Relaxed structures: In0.125Ga0.875As0.6875P0.3125/In0.125Al0.75Ga0.125As0.625P0.375 on GaAs(001)

Each layer is strained to the substrate's lattice, and an alloy is one quasirandom cell.

Bulk In0.125Al0.75Ga0.125As0.625P0.375, strained in its (001) plane (12 Al, 10 As, 2 Ga, 2 In and 6 P atoms), relaxed in r2SCAN+rVV10:
32
Lattice="7.9917 0 0 0 7.9917 0 0 0 11.2483" pbc="T T T"
Al 0.018 0.04 0.636
Al 0.013 3.961 0.64
Al 3.988 4.004 0.59
In 3.981 7.98 0.6
As 5.981 4.081 1.995
As 2.017 3.979 2.087
As 6.082 7.913 2.082
As 1.915 0.02 2.176
Al 1.986 5.98 3.538
Al 6.004 5.978 3.52
Al 2.037 2.013 3.591
In 5.961 2.02 3.563
As 4.007 5.991 4.948
P 3.917 1.999 5.035
As 7.977 5.979 4.968
As 0.082 2.008 5.051
Ga 4.022 0.031 6.369
Al 4.024 3.962 6.366
Al 7.953 4.008 6.413
Ga 7.958 7.976 6.415
As 1.997 3.992 7.75
P 5.986 3.981 7.739
As 2.01 0.002 7.787
P 5.976 0.012 7.762
Al 6.003 2.011 9.111
Al 2.033 5.974 9.14
Al 5.963 5.979 9.065
Al 1.986 2.018 9.184
P 4.009 2.091 10.432
P 4.006 5.896 10.414
P 7.978 2.001 10.512
As 7.989 5.997 10.496

A superlattice of the two layers (18 Al, 35 As, 23 Ga, 7 In and 13 P atoms), relaxed in r2SCAN:
96
Lattice="7.9917 0 0 0 7.9917 0 0 0 33.7534" pbc="T T T"
Ga 3.976 0.031 0.726
Ga 3.974 3.969 0.744
In -0.001 7.957 0.717
Ga 0.013 4.017 0.791
As 5.9 0.014 2.222
As 2.001 4.013 2.193
As 5.983 3.984 2.166
As 2.076 7.979 2.224
Ga 1.963 1.998 3.58
Ga 6.016 2.011 3.628
Ga 2.019 5.996 3.608
Ga 5.965 5.983 3.583
P 0.024 1.991 4.943
As 3.961 2.002 4.975
As 3.993 5.996 5.017
As 7.988 6.005 4.973
Ga 0.013 0.062 6.345
Ga 0.059 3.939 6.311
Ga 3.975 0.019 6.4
Ga 3.93 3.985 6.365
P 6.002 0.092 7.645
As 5.993 3.908 7.632
P 1.994 3.995 7.714
P 1.982 7.989 7.726
Ga 2.009 2.002 9.028
Ga 5.973 1.963 9.058
Ga 1.972 5.983 9.064
In 6.017 6.027 9.102
As 0.002 2.062 10.395
As 3.986 1.985 10.492
P 0.109 5.916 10.484
As 3.894 6.009 10.589
Ga 0.021 4.01 11.84
Ga 3.985 3.968 11.936
In 0.029 7.97 11.918
Ga 3.969 0.033 11.977
As 1.962 3.962 13.31
As 6.038 3.995 13.289
As 5.925 0.005 13.429
As 2.072 0.033 13.473
Ga 1.994 5.947 14.723
Ga 1.947 2.047 14.824
Ga 6.053 2.041 14.781
Ga 6.005 5.954 14.76
As 4.007 2.123 16.131
As 3.978 5.866 16.101
P 0 2.012 16.198
As 0.029 5.988 16.172
Al 0.033 0.04 17.549
Al 0.027 3.964 17.569
Al 3.976 4.009 17.634
In 3.969 7.979 17.573
As 6.011 4.089 18.946
As 6.102 7.907 19.003
As 1.898 0.021 19.125
As 1.988 3.979 19.066
Al 2.027 2.007 20.539
In 5.976 2.013 20.486
Al 1.978 5.987 20.485
Al 6.02 5.987 20.456
P 3.925 1.999 21.949
As 4.014 5.993 21.863
As 7.978 5.981 21.907
As 0.079 2.007 21.988
Ga 4.026 0.033 23.276
Al 4.029 3.962 23.275
Al 7.954 4.009 23.335
Ga 7.957 7.976 23.334
P 5.986 3.982 24.646
As 2.012 0.002 24.684
P 5.979 0.012 24.662
As 2.003 3.992 24.656
Al 6.008 2.006 25.999
Al 2.033 5.98 26.032
Al 5.967 5.984 25.955
Al 1.986 2.011 26.073
P 4.014 2.074 27.299
P 4.011 5.911 27.284
P 7.978 1.994 27.396
As 7.988 6.001 27.382
Al 3.994 4 28.661
In 3.991 7.98 28.734
Al 0.014 0.04 28.772
Al 0.012 3.959 28.754
As 2.045 3.977 30.146
As 5.96 4.074 30.073
As 6.084 7.914 30.23
As 1.919 0.021 30.298
Al 2.009 5.95 31.606
Al 5.978 5.943 31.616
Al 2.059 2.044 31.666
In 5.932 2.048 31.675
As 7.988 5.859 32.971
As 0.099 2.118 33.074
As 3.992 5.987 33.061
P 3.894 2.007 33.159
